Relaxed crystal structures

AgTaF6 (Fm-3m), relaxed in r2SCAN:
{"group": "Fm-3m", "cell": {"a": 8.706}, "sites": [["Ag", "4a", 0, 0, 0], ["Ta", "4b", 0.5, 0.5, 0.5], ["F", "24e", 0.281, 0, 0]]}

InTaF6 (R-3), relaxed in r2SCAN:
{"group": "R-3", "cell": {"a": 5.364, "c": 18.344}, "sites": [["In", "3a", 0, 0, 0], ["Ta", "3b", 0, 0, 0.5], ["F", "18f", 0.0102, 0.2936, 0.4391]]}
